Relaxed crystal structures

Cd24Zn7RuO32 (Cm), relaxed in r2SCAN:
{"group": "Cm", "cell": {"a": 16.601, "b": 14.146, "c": 11.192, "beta": 132.38}, "sites": [["Cd", "2a", 0, 0, 0], ["Cd", "2a", 0.0002, 0, 0.4883], ["Cd", "2a", 0.4968, 0, 0.4907], ["Cd", "2a", 0.4966, 0, 0.9912], ["Cd", "4b", 0.0782, 0.3739, 0.3201], ["Cd", "4b", 0.081, 0.3767, 0.8238], ["Cd", "4b", 0.0836, 0.1241, 0.3256], ["Cd", "4b", 0.088, 0.1265, 0.8309], ["Cd", "4b", 0.2504, 0.3714, 0.7501], ["Cd", "4b", 0.2506, 0.3713, 0.2372], ["Cd", "4b", 0.2523, 0.1252, 0.746], ["Cd", "4b", 0.2539, 0.1261, 0.2478], ["Cd", "4b", 0.3392, 0.25, 0.0824], ["Cd", "4b", 0.3398, 0.2456, 0.5835], ["Zn", "2a", 0.3321, 0, 0.5748], ["Zn", "2a", 0.3337, 0, 0.0766], ["Zn", "2a", 0.8319, 0, 0.0705], ["Zn", "4b", 0.0025, 0.2488, 0.4956], ["Zn", "4b", 0.0034, 0.2501, 0.9953], ["Ru", "2a", 0.8317, 0, 0.576], ["O", "2a", 0.3312, 0, 0.3983], ["O", "2a", 0.3312, 0, 0.8986], ["O", "2a", 0.4849, 0, 0.782], ["O", "2a", 0.4876, 0, 0.2834], ["O", "2a", 0.8304, 0, 0.3915], ["O", "2a", 0.8307, 0, 0.8921], ["O", "2a", 0.985, 0, 0.2767], ["O", "2a", 0.9915, 0, 0.7894], ["O", "4b", 0.004, 0.2483, 0.3214], ["O", "4b", 0.0048, 0.2493, 0.8207], ["O", "4b", 0.0772, 0.3658, 0.6219], ["O", "4b", 0.0785, 0.1324, 0.6241], ["O", "4b", 0.0803, 0.1344, 0.1241], ["O", "4b", 0.08, 0.3666, 0.1245], ["O", "4b", 0.2533, 0.3788, 0.5507], ["O", "4b", 0.2554, 0.1154, 0.5513], ["O", "4b", 0.2555, 0.3837, 0.0455], ["O", "4b", 0.259, 0.1165, 0.055], ["O", "4b", 0.3491, 0.2517, 0.3958], ["O", "4b", 0.3503, 0.2488, 0.8957]]}

Cd24Zn7WO32 (Cm), relaxed in r2SCAN:
{"group": "Cm", "cell": {"a": 16.701, "b": 14.196, "c": 11.285, "beta": 132.43}, "sites": [["Cd", "2a", 0, 0, 0], ["Cd", "2a", 0.0009, 0, 0.4977], ["Cd", "2a", 0.4871, 0, 0.5024], ["Cd", "2a", 0.4925, 0, 0.9701], ["Cd", "4b", 0.1545, 0.2374, 0.4069], ["Cd", "4b", 0.155, 0.2487, 0.9035], ["Cd", "4b", 0.2408, 0.1261, 0.7391], ["Cd", "4b", 0.2441, 0.124, 0.2411], ["Cd", "4b", 0.249, 0.3682, 0.2237], ["Cd", "4b", 0.25, 0.3661, 0.7663], ["Cd", "4b", 0.4017, 0.1328, 0.153], ["Cd", "4b", 0.412, 0.126, 0.6651], ["Cd", "4b", 0.4188, 0.3774, 0.1675], ["Cd", "4b", 0.4273, 0.3731, 0.6823], ["Zn", "2a", 0.1615, 0, 0.9107], ["Zn", "2a", 0.167, 0, 0.4158], ["Zn", "2a", 0.6648, 0, 0.9223], ["Zn", "4b", 0.4944, 0.2473, 0.4932], ["Zn", "4b", 0.4936, 0.25, 0.9949], ["W", "2a", 0.6643, 0, 0.4108], ["O", "2a", 0.0075, 0, 0.7014], ["O", "2a", 0.0146, 0, 0.21], ["O", "2a", 0.1634, 0, 0.0865], ["O", "2a", 0.1662, 0, 0.5894], ["O", "2a", 0.5119, 0, 0.7195], ["O", "2a", 0.5259, 0, 0.2236], ["O", "2a", 0.6656, 0, 0.1038], ["O", "2a", 0.6657, 0, 0.5708], ["O", "4b", 0.1454, 0.2477, 0.0919], ["O", "4b", 0.148, 0.255, 0.5929], ["O", "4b", 0.2334, 0.396, 0.4303], ["O", "4b", 0.2358, 0.1155, 0.9303], ["O", "4b", 0.2417, 0.3837, 0.9516], ["O", "4b", 0.2431, 0.1148, 0.4363], ["O", "4b", 0.4153, 0.1353, 0.8663], ["O", "4b", 0.4155, 0.3665, 0.8638], ["O", "4b", 0.4197, 0.1306, 0.3642], ["O", "4b", 0.422, 0.3649, 0.3687], ["O", "4b", 0.4907, 0.2482, 0.6637], ["O", "4b", 0.4942, 0.2475, 0.1705]]}

Cd3ZnO4 (Pmn21), relaxed in HSEsol:
{"group": "Pmn2_1", "cell": {"a": 6.983, "b": 6.055, "c": 5.526}, "sites": [["Cd", "2a", 0, 0.1581, 0], ["Cd", "4b", 0.2479, 0.3308, 0.4982], ["Zn", "2a", 0, 0.8295, 0.4966], ["O", "2a", 0, 0.138, 0.6041], ["O", "2a", 0, 0.8261, 0.1425], ["O", "4b", 0.2341, 0.6766, 0.6019]]}

Cd24Zn7MnO32 (Cm), relaxed in r2SCAN:
{"group": "Cm", "cell": {"a": 16.506, "b": 14.156, "c": 11.151, "beta": 132.29}, "sites": [["Cd", "2a", 0, 0, 0], ["Cd", "2a", 0.0002, 0, 0.5005], ["Cd", "2a", 0.4976, 0, 0.4968], ["Cd", "2a", 0.5013, 0, 0.0056], ["Cd", "4b", 0.0853, 0.1251, 0.3343], ["Cd", "4b", 0.0857, 0.1238, 0.834], ["Cd", "4b", 0.0856, 0.3763, 0.3353], ["Cd", "4b", 0.0862, 0.3766, 0.837], ["Cd", "4b", 0.2544, 0.1276, 0.2512], ["Cd", "4b", 0.254, 0.3747, 0.7548], ["Cd", "4b", 0.2555, 0.1276, 0.7555], ["Cd", "4b", 0.2556, 0.3743, 0.2549], ["Cd", "4b", 0.3415, 0.2505, 0.0916], ["Cd", "4b", 0.3425, 0.2535, 0.5924], ["Zn", "2a", 0.3342, 0, 0.0809], ["Zn", "2a", 0.8351, 0, 0.5842], ["Zn", "2a", 0.8365, 0, 0.0852], ["Zn", "4b", 0.006, 0.2497, 0.0043], ["Zn", "4b", 0.0059, 0.2506, 0.5048], ["Mn", "2a", 0.3323, 0, 0.5822], ["O", "2a", 0.3289, 0, 0.4032], ["O", "2a", 0.3321, 0, 0.9019], ["O", "2a", 0.4865, 0, 0.7915], ["O", "2a", 0.4875, 0, 0.2887], ["O", "2a", 0.8336, 0, 0.4061], ["O", "2a", 0.8337, 0, 0.9063], ["O", "2a", 0.989, 0, 0.7905], ["O", "2a", 0.9907, 0, 0.2923], ["O", "4b", 0.0077, 0.2504, 0.3302], ["O", "4b", 0.0084, 0.2501, 0.8303], ["O", "4b", 0.0798, 0.3677, 0.6318], ["O", "4b", 0.0816, 0.1334, 0.1324], ["O", "4b", 0.0817, 0.1339, 0.6312], ["O", "4b", 0.0818, 0.3659, 0.1327], ["O", "4b", 0.2594, 0.1166, 0.0584], ["O", "4b", 0.2585, 0.3845, 0.5606], ["O", "4b", 0.2598, 0.3839, 0.0605], ["O", "4b", 0.2613, 0.1186, 0.5601], ["O", "4b", 0.3518, 0.2499, 0.4036], ["O", "4b", 0.3519, 0.2509, 0.9035]]}

Cd24Zn7CoO32 (Cm), relaxed in r2SCAN:
{"group": "Cm", "cell": {"a": 16.534, "b": 14.108, "c": 11.151, "beta": 132.35}, "sites": [["Cd", "2a", 0, 0, 0], ["Cd", "2a", 0, 0, 0.4992], ["Cd", "2a", 0.4991, 0, 0.9983], ["Cd", "2a", 0.5003, 0, 0.5012], ["Cd", "4b", 0.0863, 0.124, 0.3342], ["Cd", "4b", 0.0863, 0.1239, 0.835], ["Cd", "4b", 0.0861, 0.3765, 0.3351], ["Cd", "4b", 0.086, 0.3763, 0.8342], ["Cd", "4b", 0.2551, 0.1266, 0.7527], ["Cd", "4b", 0.2548, 0.3742, 0.2539], ["Cd", "4b", 0.2557, 0.1265, 0.2543], ["Cd", "4b", 0.2558, 0.3739, 0.7543], ["Cd", "4b", 0.3419, 0.2504, 0.5913], ["Cd", "4b", 0.3422, 0.251, 0.0915], ["Zn", "2a", 0.3351, 0, 0.5821], ["Zn", "2a", 0.8354, 0, 0.0835], ["Zn", "2a", 0.836, 0, 0.5838], ["Zn", "4b", 0.0063, 0.2503, 0.004], ["Zn", "4b", 0.0063, 0.2497, 0.5041], ["Co", "2a", 0.3348, 0, 0.0826], ["O", "2a", 0.3322, 0, 0.9078], ["O", "2a", 0.3332, 0, 0.4039], ["O", "2a", 0.4845, 0, 0.2858], ["O", "2a", 0.4883, 0, 0.7896], ["O", "2a", 0.834, 0, 0.4056], ["O", "2a", 0.8337, 0, 0.9056], ["O", "2a", 0.9892, 0, 0.29], ["O", "2a", 0.9896, 0, 0.7911], ["O", "4b", 0.0081, 0.2502, 0.3295], ["O", "4b", 0.0084, 0.2499, 0.8298], ["O", "4b", 0.0812, 0.3671, 0.1319], ["O", "4b", 0.0824, 0.1334, 0.6329], ["O", "4b", 0.0821, 0.3665, 0.6316], ["O", "4b", 0.0826, 0.1337, 0.1317], ["O", "4b", 0.2592, 0.3834, 0.0595], ["O", "4b", 0.2591, 0.3838, 0.559], ["O", "4b", 0.2597, 0.1166, 0.5595], ["O", "4b", 0.2621, 0.1144, 0.0602], ["O", "4b", 0.3525, 0.2502, 0.4032], ["O", "4b", 0.3527, 0.2497, 0.9038]]}

Cd24Zn7CrO32 (Cm), relaxed in r2SCAN:
{"group": "Cm", "cell": {"a": 16.58, "b": 14.096, "c": 11.199, "beta": 132.47}, "sites": [["Cd", "2a", 0, 0, 0], ["Cd", "2a", 0.0002, 0, 0.4978], ["Cd", "2a", 0.497, 0, 0.5004], ["Cd", "2a", 0.4977, 0, 0.9928], ["Cd", "4b", 0.1573, 0.2468, 0.4063], ["Cd", "4b", 0.157, 0.2492, 0.9068], ["Cd", "4b", 0.2423, 0.1263, 0.7415], ["Cd", "4b", 0.2455, 0.1249, 0.2445], ["Cd", "4b", 0.2447, 0.3721, 0.2394], ["Cd", "4b", 0.2452, 0.372, 0.7501], ["Cd", "4b", 0.4108, 0.1257, 0.1599], ["Cd", "4b", 0.414, 0.1235, 0.6669], ["Cd", "4b", 0.4147, 0.3762, 0.1658], ["Cd", "4b", 0.4165, 0.3754, 0.6669], ["Zn", "2a", 0.1628, 0, 0.913], ["Zn", "2a", 0.1652, 0, 0.4146], ["Zn", "2a", 0.665, 0, 0.9186], ["Zn", "4b", 0.4929, 0.251, 0.9937], ["Zn", "4b", 0.4936, 0.2488, 0.4939], ["Cr", "2a", 0.6646, 0, 0.4162], ["O", "2a", 0.0089, 0, 0.7046], ["O", "2a", 0.0114, 0, 0.2085], ["O", "2a", 0.165, 0, 0.0904], ["O", "2a", 0.1658, 0, 0.5906], ["O", "2a", 0.5125, 0, 0.7105], ["O", "2a", 0.5256, 0, 0.2276], ["O", "2a", 0.6656, 0, 0.0957], ["O", "2a", 0.666, 0, 0.5775], ["O", "4b", 0.1467, 0.2492, 0.095], ["O", "4b", 0.1469, 0.2523, 0.5919], ["O", "4b", 0.2335, 0.395, 0.4352], ["O", "4b", 0.24, 0.1158, 0.937], ["O", "4b", 0.2403, 0.3836, 0.9402], ["O", "4b", 0.2418, 0.1169, 0.4388], ["O", "4b", 0.4155, 0.367, 0.8621], ["O", "4b", 0.4172, 0.1336, 0.8686], ["O", "4b", 0.4173, 0.3656, 0.3671], ["O", "4b", 0.4194, 0.132, 0.3646], ["O", "4b", 0.4905, 0.2496, 0.6665], ["O", "4b", 0.4928, 0.2491, 0.1694]]}

Cd24Zn7NiO32 (Cm), relaxed in r2SCAN:
{"group": "Cm", "cell": {"a": 16.496, "b": 14.166, "c": 11.11, "beta": 132.3}, "sites": [["Cd", "2a", 0, 0, 0], ["Cd", "2a", 0, 0, 0.4986], ["Cd", "2a", 0.4982, 0, 0.4957], ["Cd", "2a", 0.4985, 0, 0.9984], ["Cd", "4b", 0.0833, 0.3768, 0.3333], ["Cd", "4b", 0.0853, 0.1243, 0.8358], ["Cd", "4b", 0.0845, 0.3766, 0.8348], ["Cd", "4b", 0.0865, 0.1238, 0.3368], ["Cd", "4b", 0.2543, 0.3743, 0.255], ["Cd", "4b", 0.2544, 0.3743, 0.7539], ["Cd", "4b", 0.256, 0.1261, 0.2547], ["Cd", "4b", 0.2558, 0.1275, 0.7564], ["Cd", "4b", 0.34, 0.2505, 0.5882], ["Cd", "4b", 0.3418, 0.253, 0.092], ["Zn", "2a", 0.3344, 0, 0.5862], ["Zn", "2a", 0.8347, 0, 0.0859], ["Zn", "2a", 0.8351, 0, 0.5863], ["Zn", "4b", 0.0058, 0.2496, 0.0068], ["Zn", "4b", 0.006, 0.2499, 0.5075], ["Ni", "2a", 0.3295, 0, 0.0767], ["O", "2a", 0.3314, 0, 0.7605], ["O", "2a", 0.3322, 0, 0.2525], ["O", "2a", 0.482, 0, 0.1823], ["O", "2a", 0.4876, 0, 0.6843], ["O", "2a", 0.833, 0, 0.2613], ["O", "2a", 0.8337, 0, 0.7617], ["O", "2a", 0.989, 0, 0.1883], ["O", "2a", 0.9896, 0, 0.6878], ["O", "4b", 0.008, 0.2497, 0.186], ["O", "4b", 0.0076, 0.2499, 0.686], ["O", "4b", 0.0803, 0.367, 0.0304], ["O", "4b", 0.0805, 0.3667, 0.5296], ["O", "4b", 0.082, 0.1334, 0.0315], ["O", "4b", 0.0823, 0.1336, 0.5324], ["O", "4b", 0.2575, 0.3842, 0.4577], ["O", "4b", 0.2582, 0.3844, 0.9571], ["O", "4b", 0.2599, 0.1163, 0.4578], ["O", "4b", 0.2617, 0.1181, 0.9635], ["O", "4b", 0.3519, 0.2508, 0.3011], ["O", "4b", 0.352, 0.2507, 0.7995]]}

CuCd24Zn7O32 (Cm), relaxed in r2SCAN:
{"group": "Cm", "cell": {"a": 16.41, "b": 14.204, "c": 11.112, "beta": 132.18}, "sites": [["Cu", "2a", 0, 0, 0], ["Cd", "2a", 0.17, 0, 0.9223], ["Cd", "2a", 0.1764, 0, 0.4278], ["Cd", "2a", 0.6771, 0, 0.4228], ["Cd", "2a", 0.6772, 0, 0.9259], ["Cd", "4b", 0.0171, 0.2509, 0.5154], ["Cd", "4b", 0.0204, 0.2553, 0.0165], ["Cd", "4b", 0.2581, 0.1216, 0.2572], ["Cd", "4b", 0.2612, 0.1233, 0.7602], ["Cd", "4b", 0.2633, 0.3759, 0.7595], ["Cd", "4b", 0.2644, 0.3762, 0.2595], ["Cd", "4b", 0.4296, 0.1253, 0.1791], ["Cd", "4b", 0.4304, 0.1249, 0.6758], ["Cd", "4b", 0.4314, 0.3719, 0.6795], ["Cd", "4b", 0.4345, 0.3733, 0.178], ["Zn", "2a", 0.0106, 0, 0.5071], ["Zn", "2a", 0.5115, 0, 0.0078], ["Zn", "2a", 0.5123, 0, 0.5081], ["Zn", "4b", 0.182, 0.2504, 0.4282], ["Zn", "4b", 0.183, 0.2503, 0.9286], ["O", "2a", 0.0005, 0, 0.8247], ["O", "2a", 0.0069, 0, 0.3264], ["O", "2a", 0.1592, 0, 0.2135], ["O", "2a", 0.1639, 0, 0.7163], ["O", "2a", 0.5091, 0, 0.8282], ["O", "2a", 0.5099, 0, 0.3289], ["O", "2a", 0.6666, 0, 0.2129], ["O", "2a", 0.667, 0, 0.7161], ["O", "4b", 0.0271, 0.2508, 0.3261], ["O", "4b", 0.0279, 0.2521, 0.8251], ["O", "4b", 0.1846, 0.2506, 0.7533], ["O", "4b", 0.1862, 0.251, 0.2555], ["O", "4b", 0.2544, 0.1327, 0.0536], ["O", "4b", 0.2565, 0.3666, 0.5542], ["O", "4b", 0.2566, 0.1341, 0.5561], ["O", "4b", 0.2597, 0.3664, 0.0551], ["O", "4b", 0.4341, 0.1157, 0.4803], ["O", "4b", 0.435, 0.115, 0.985], ["O", "4b", 0.4372, 0.3831, 0.4863], ["O", "4b", 0.4405, 0.3789, 0.9827]]}

Cd24Zn7TiO32 (Cm), relaxed in r2SCAN:
{"group": "Cm", "cell": {"a": 16.593, "b": 14.107, "c": 11.209, "beta": 132.46}, "sites": [["Cd", "2a", 0, 0, 0], ["Cd", "2a", 0.0001, 0, 0.4883], ["Cd", "2a", 0.4962, 0, 0.4923], ["Cd", "2a", 0.4965, 0, 0.9912], ["Cd", "4b", 0.079, 0.3745, 0.3227], ["Cd", "4b", 0.0808, 0.3765, 0.8234], ["Cd", "4b", 0.0826, 0.1237, 0.3232], ["Cd", "4b", 0.0871, 0.1262, 0.8323], ["Cd", "4b", 0.2505, 0.3714, 0.2368], ["Cd", "4b", 0.2508, 0.1245, 0.7459], ["Cd", "4b", 0.2509, 0.3712, 0.7517], ["Cd", "4b", 0.2547, 0.1265, 0.25], ["Cd", "4b", 0.3391, 0.2459, 0.5844], ["Cd", "4b", 0.3395, 0.2492, 0.0831], ["Zn", "2a", 0.3311, 0, 0.5759], ["Zn", "2a", 0.3341, 0, 0.0782], ["Zn", "2a", 0.8312, 0, 0.0695], ["Zn", "4b", 0.0024, 0.2482, 0.4965], ["Zn", "4b", 0.0036, 0.2512, 0.9966], ["Ti", "2a", 0.8319, 0, 0.5736], ["O", "2a", 0.3308, 0, 0.4002], ["O", "2a", 0.3315, 0, 0.9006], ["O", "2a", 0.4846, 0, 0.7824], ["O", "2a", 0.4881, 0, 0.2863], ["O", "2a", 0.8301, 0, 0.4085], ["O", "2a", 0.8309, 0, 0.8922], ["O", "2a", 0.9742, 0, 0.7671], ["O", "2a", 0.9836, 0, 0.2775], ["O", "4b", 0.0037, 0.249, 0.821], ["O", "4b", 0.0053, 0.2488, 0.3238], ["O", "4b", 0.0768, 0.1314, 0.626], ["O", "4b", 0.0782, 0.3653, 0.6223], ["O", "4b", 0.0797, 0.134, 0.1221], ["O", "4b", 0.0813, 0.3669, 0.1288], ["O", "4b", 0.2542, 0.1165, 0.5516], ["O", "4b", 0.2557, 0.3837, 0.0473], ["O", "4b", 0.2575, 0.1159, 0.0551], ["O", "4b", 0.2614, 0.3926, 0.5551], ["O", "4b", 0.3491, 0.2532, 0.3986], ["O", "4b", 0.3499, 0.2486, 0.8953]]}
